Relaxed structures from a DFT study of these cases:
- Ni in place of one Si atom in the top plane of the Si-terminated NbSi2(10-12) surface
- Ni in place of one Si atom 0.4 Å below the Si-terminated NbSi2(10-12) surface
- Ni in place of one Si atom 1.9 Å below the Si-terminated NbSi2(10-12) surface
- Ni in place of one Si atom 4.1 Å below the Si-terminated NbSi2(10-12) surface

They can include metastable forms, forms that only their symmetry keeps from distorting, and reference structures, such as a clean host or a free molecule. Many lattices were held, and may come from another functional. Learned potentials proposed many of the starting structures, and made any amorphous part.

A slab (24 Nb, 1 Ni and 51 Si atoms), relaxed in rev-vdW-DF2 with the first 24 atoms held:
76
Lattice="9.6135 0 0 0 10.6258 0 0 0 23.9" pbc="T T F"
Si 1.15 6.619 5.537
Si 5.957 6.619 5.537
Si 3.553 10.208 5.5
Si 8.36 10.208 5.5
Si 2.403 2.51 5.987
Si 7.21 2.51 5.987
Si 3.657 5.579 6.362
Si 8.464 5.579 6.362
Nb 1.202 9.098 6.381
Nb 6.008 9.098 6.381
Nb 0 1.47 6.812
Nb 4.807 1.47 6.812
Nb 1.202 4.468 7.243
Nb 6.008 4.468 7.243
Si 3.657 7.987 7.262
Si 8.464 7.987 7.262
Si 2.403 0.43 7.637
Si 7.21 0.43 7.637
Si 3.553 3.358 8.124
Si 8.36 3.358 8.124
Si 1.15 6.947 8.087
Si 5.957 6.947 8.087
Si 0 9.874 8.573
Si 4.807 9.874 8.573
Si 1.257 2.304 8.928
Si 6.061 2.308 8.924
Nb 3.601 5.828 8.976
Nb 8.395 5.833 8.985
Nb 2.393 8.818 9.415
Nb 7.197 8.821 9.417
Nb 3.599 1.201 9.831
Nb 8.408 1.198 9.83
Si 1.257 4.717 9.824
Si 6.038 4.713 9.837
Si 4.803 7.791 10.24
Si 9.605 7.798 10.214
Si 1.14 0.095 10.716
Si 5.941 0.096 10.705
Si 3.563 3.695 10.709
Si 8.388 3.678 10.659
Si 2.418 6.615 11.159
Si 7.186 6.618 11.189
Nb 5.998 2.571 11.532
Nb 1.19 2.588 11.556
Si 3.649 9.688 11.554
Si 8.458 9.698 11.553
Nb 0.01 5.626 11.968
Nb 4.82 5.584 12.056
Si 3.619 1.458 12.417
Si 8.455 1.492 12.432
Nb 1.179 8.568 12.406
Nb 6 8.594 12.435
Si 7.324 4.527 12.713
Si 2.383 4.535 12.816
Si 1.13 0.401 13.332
Si 5.921 0.439 13.277
Si 3.548 7.486 13.273
Si 8.346 7.481 13.283
Si 4.692 3.213 13.777
Si 9.597 3.336 13.809
Nb 3.536 9.954 14.137
Nb 8.354 9.973 14.123
Si 1.225 6.489 14.265
Nb 2.368 2.314 14.511
Nb 7.185 2.266 14.549
Si 5.952 6.806 14.462
Ni 6.132 4.66 14.577
Nb 3.577 5.322 14.938
Nb 8.509 5.377 14.969
Si 1.189 9.037 15.027
Si 5.944 9.201 15.082
Si 0.02 1.365 15.339
Si 4.883 1.243 15.375
Si 1.176 4.367 15.716
Si 3.791 7.779 15.668
Si 8.767 7.806 15.667

A slab (24 Nb, 1 Ni and 51 Si atoms), relaxed in rev-vdW-DF2 with the first 24 atoms held:
76
Lattice="9.6135 0 0 0 10.6258 0 0 0 23.9" pbc="T T F"
Si 1.15 6.619 5.537
Si 5.957 6.619 5.537
Si 3.553 10.208 5.5
Si 8.36 10.208 5.5
Si 2.403 2.51 5.987
Si 7.21 2.51 5.987
Si 3.657 5.579 6.362
Si 8.464 5.579 6.362
Nb 1.202 9.098 6.381
Nb 6.008 9.098 6.381
Nb 0 1.47 6.812
Nb 4.807 1.47 6.812
Nb 1.202 4.468 7.243
Nb 6.008 4.468 7.243
Si 3.657 7.987 7.262
Si 8.464 7.987 7.262
Si 2.403 0.43 7.637
Si 7.21 0.43 7.637
Si 3.553 3.358 8.124
Si 8.36 3.358 8.124
Si 1.15 6.947 8.087
Si 5.957 6.947 8.087
Si 0 9.874 8.573
Si 4.807 9.874 8.573
Si 1.258 2.32 8.942
Si 6.06 2.309 8.929
Nb 3.592 5.837 8.983
Nb 8.405 5.837 8.972
Nb 2.394 8.823 9.413
Nb 7.199 8.829 9.41
Nb 3.606 1.207 9.83
Nb 8.42 1.209 9.837
Si 1.252 4.719 9.834
Si 6.052 4.726 9.826
Si 0.009 7.8 10.249
Si 4.798 7.796 10.22
Si 1.13 0.099 10.649
Si 5.937 0.103 10.709
Si 3.55 3.702 10.684
Si 8.362 3.703 10.704
Si 7.187 6.626 11.138
Si 2.382 6.648 11.168
Si 3.67 9.692 11.541
Si 8.45 9.658 11.549
Nb 1.209 2.594 11.592
Nb 6.025 2.602 11.557
Nb 0.003 5.595 11.976
Nb 4.809 5.622 11.972
Si 8.316 1.412 12.383
Si 3.738 1.518 12.438
Nb 5.988 8.58 12.412
Nb 1.141 8.543 12.52
Si 2.431 4.559 12.796
Si 7.196 4.587 12.822
Si 1.527 0.404 13
Si 5.948 0.419 13.33
Si 8.261 7.407 13.28
Si 3.509 7.479 13.31
Si 4.815 3.373 13.808
Si 0.051 3.553 13.865
Nb 8.256 9.889 14.068
Nb 3.618 9.959 14.139
Si 1.296 6.387 14.208
Ni 9.602 1.366 14.251
Si 5.97 6.518 14.303
Nb 2.474 2.389 14.521
Nb 7.175 2.41 14.485
Nb 3.631 5.314 14.95
Nb 8.414 5.387 14.987
Si 6.015 8.99 15.082
Si 1.161 10.094 15.154
Si 4.898 1.377 15.341
Si 9.449 7.966 15.326
Si 6.028 4.466 15.708
Si 4.001 7.755 15.688
Si 1.235 4.476 15.77

A slab (24 Nb, 1 Ni and 51 Si atoms), relaxed in rev-vdW-DF2 with the first 24 atoms held:
76
Lattice="9.6135 0 0 0 10.6258 0 0 0 23.9" pbc="T T F"
Si 1.15 6.619 5.537
Si 5.957 6.619 5.537
Si 3.553 10.208 5.5
Si 8.36 10.208 5.5
Si 2.403 2.51 5.987
Si 7.21 2.51 5.987
Si 3.657 5.579 6.362
Si 8.464 5.579 6.362
Nb 1.202 9.098 6.381
Nb 6.008 9.098 6.381
Nb 0 1.47 6.812
Nb 4.807 1.47 6.812
Nb 1.202 4.468 7.243
Nb 6.008 4.468 7.243
Si 3.657 7.987 7.262
Si 8.464 7.987 7.262
Si 2.403 0.43 7.637
Si 7.21 0.43 7.637
Si 3.553 3.358 8.124
Si 8.36 3.358 8.124
Si 1.15 6.947 8.087
Si 5.957 6.947 8.087
Si 0 9.874 8.573
Si 4.807 9.874 8.573
Si 1.25 2.309 8.929
Si 6.06 2.307 8.926
Nb 3.593 5.837 8.981
Nb 8.402 5.838 8.977
Nb 2.395 8.818 9.413
Nb 7.198 8.824 9.411
Nb 3.598 1.199 9.828
Nb 8.414 1.202 9.834
Si 1.249 4.72 9.823
Si 6.05 4.719 9.83
Si 4.794 7.8 10.228
Si 0.009 7.798 10.259
Si 1.147 0.078 10.707
Si 5.934 0.096 10.714
Si 3.561 3.694 10.685
Si 8.358 3.695 10.686
Si 7.183 6.623 11.144
Si 2.374 6.644 11.166
Nb 6.014 2.585 11.548
Si 8.456 9.687 11.543
Nb 1.199 2.585 11.556
Si 3.642 9.691 11.563
Nb 4.807 5.607 11.98
Nb 9.612 5.585 11.965
Si 3.684 1.48 12.421
Si 8.443 1.481 12.432
Nb 6 8.583 12.413
Nb 1.154 8.577 12.525
Si 2.409 4.533 12.79
Si 7.203 4.549 12.808
Si 1.159 0.47 13.222
Si 5.961 0.412 13.306
Si 8.294 7.441 13.264
Si 3.505 7.467 13.313
Si 0.002 3.275 13.845
Si 4.812 3.324 13.799
Nb 3.578 9.957 14.143
Nb 8.335 9.955 14.089
Si 1.263 6.349 14.209
Si 6 6.486 14.292
Nb 2.452 2.323 14.49
Nb 7.202 2.34 14.505
Nb 3.633 5.286 14.936
Nb 8.447 5.305 14.93
Si 6.048 9.024 15.076
Ni 0.046 1.224 15.217
Si 4.901 1.321 15.325
Si 1.203 9.772 15.267
Si 9.292 7.838 15.42
Si 1.204 4.346 15.705
Si 6.032 4.413 15.676
Si 4.038 7.738 15.675

A slab (24 Nb, 1 Ni and 51 Si atoms), relaxed in rev-vdW-DF2 with the first 24 atoms held:
76
Lattice="9.6135 0 0 0 10.6258 0 0 0 23.9" pbc="T T F"
Si 1.15 6.619 5.537
Si 5.957 6.619 5.537
Si 3.553 10.208 5.5
Si 8.36 10.208 5.5
Si 2.403 2.51 5.987
Si 7.21 2.51 5.987
Si 3.657 5.579 6.362
Si 8.464 5.579 6.362
Nb 1.202 9.098 6.381
Nb 6.008 9.098 6.381
Nb 0 1.47 6.812
Nb 4.807 1.47 6.812
Nb 1.202 4.468 7.243
Nb 6.008 4.468 7.243
Si 3.657 7.987 7.262
Si 8.464 7.987 7.262
Si 2.403 0.43 7.637
Si 7.21 0.43 7.637
Si 3.553 3.358 8.124
Si 8.36 3.358 8.124
Si 1.15 6.947 8.087
Si 5.957 6.947 8.087
Si 0 9.874 8.573
Si 4.807 9.874 8.573
Si 1.249 2.306 8.931
Si 6.056 2.298 8.922
Nb 3.589 5.834 8.971
Nb 8.404 5.83 8.978
Nb 2.388 8.827 9.41
Nb 7.196 8.821 9.411
Nb 3.609 1.205 9.844
Nb 8.407 1.199 9.827
Si 1.243 4.716 9.828
Si 6.047 4.706 9.832
Si 4.782 7.801 10.217
Si 9.601 7.795 10.218
Si 1.14 0.098 10.724
Si 5.939 0.079 10.726
Si 3.582 3.689 10.697
Si 8.344 3.697 10.709
Si 2.379 6.617 11.164
Si 7.198 6.6 11.164
Nb 6.034 2.546 11.51
Nb 1.192 2.596 11.543
Si 3.644 9.72 11.57
Si 8.461 9.692 11.552
Nb 0.005 5.604 11.975
Nb 4.802 5.647 11.964
Si 8.475 1.478 12.423
Nb 1.173 8.57 12.409
Nb 5.982 8.558 12.4
Si 3.672 1.562 12.457
Si 2.484 4.51 12.818
Si 7.074 4.529 12.857
Si 1.195 0.402 13.344
Si 3.524 7.466 13.295
Si 8.332 7.453 13.271
Si 6.044 0.356 13.351
Ni 4.802 3.42 13.667
Si 9.606 3.368 13.767
Nb 3.572 9.941 14.128
Nb 8.397 9.927 14.132
Si 1.168 6.491 14.316
Si 5.966 6.48 14.33
Nb 2.374 2.396 14.501
Nb 7.242 2.361 14.493
Nb 8.384 5.299 14.935
Nb 3.564 5.35 15.004
Si 6.026 8.922 15.031
Si 1.207 8.955 15.037
Si 4.83 1.519 15.07
Si 0.029 1.365 15.277
Si 5.863 4.331 15.603
Si 1.143 4.419 15.689
Si 8.71 7.737 15.67
Si 3.815 7.802 15.7

A slab (24 Nb, 1 Ni and 51 Si atoms), relaxed in rev-vdW-DF2 with the first 24 atoms held:
76
Lattice="9.6135 0 0 0 10.6258 0 0 0 23.9" pbc="T T F"
Si 1.15 6.619 5.537
Si 5.957 6.619 5.537
Si 3.553 10.208 5.5
Si 8.36 10.208 5.5
Si 2.403 2.51 5.987
Si 7.21 2.51 5.987
Si 3.657 5.579 6.362
Si 8.464 5.579 6.362
Nb 1.202 9.098 6.381
Nb 6.008 9.098 6.381
Nb 0 1.47 6.812
Nb 4.807 1.47 6.812
Nb 1.202 4.468 7.243
Nb 6.008 4.468 7.243
Si 3.657 7.987 7.262
Si 8.464 7.987 7.262
Si 2.403 0.43 7.637
Si 7.21 0.43 7.637
Si 3.553 3.358 8.124
Si 8.36 3.358 8.124
Si 1.15 6.947 8.087
Si 5.957 6.947 8.087
Si 0 9.874 8.573
Si 4.807 9.874 8.573
Si 1.259 2.292 8.933
Si 6.051 2.297 8.934
Nb 3.592 5.832 8.969
Nb 8.408 5.842 8.975
Nb 2.384 8.839 9.41
Nb 7.183 8.814 9.368
Nb 3.607 1.2 9.826
Nb 8.405 1.214 9.813
Si 1.235 4.716 9.822
Si 6.059 4.712 9.824
Si 4.788 7.803 10.211
Si 9.545 7.887 10.269
Si 3.556 3.693 10.687
Si 8.365 3.681 10.692
Si 1.002 0.042 10.768
Si 6.072 0.063 10.78
Si 2.375 6.617 11.139
Si 7.177 6.639 11.131
Nb 1.218 2.574 11.538
Nb 6.007 2.585 11.54
Si 3.653 9.703 11.549
Ni 8.431 9.688 11.637
Nb 4.804 5.601 11.975
Nb 9.611 5.593 11.978
Si 8.439 1.369 12.412
Si 3.656 1.474 12.418
Nb 5.939 8.548 12.423
Nb 1.226 8.553 12.423
Si 2.386 4.556 12.789
Si 7.196 4.559 12.779
Si 8.376 7.63 13.067
Si 1.184 0.381 13.332
Si 6.018 0.369 13.34
Si 3.517 7.44 13.285
Si 9.597 3.322 13.727
Si 4.804 3.348 13.768
Nb 3.563 9.916 14.131
Si 1.17 6.474 14.299
Si 5.991 6.477 14.314
Nb 8.375 9.963 14.258
Nb 2.409 2.354 14.488
Nb 7.208 2.362 14.484
Nb 3.599 5.297 14.939
Nb 8.403 5.273 14.912
Si 1.18 8.939 15.042
Si 5.983 8.935 15.055
Si 4.856 1.332 15.26
Si 0.064 1.365 15.272
Si 8.512 7.712 15.529
Si 1.165 4.366 15.653
Si 5.976 4.384 15.68
Si 3.868 7.738 15.687
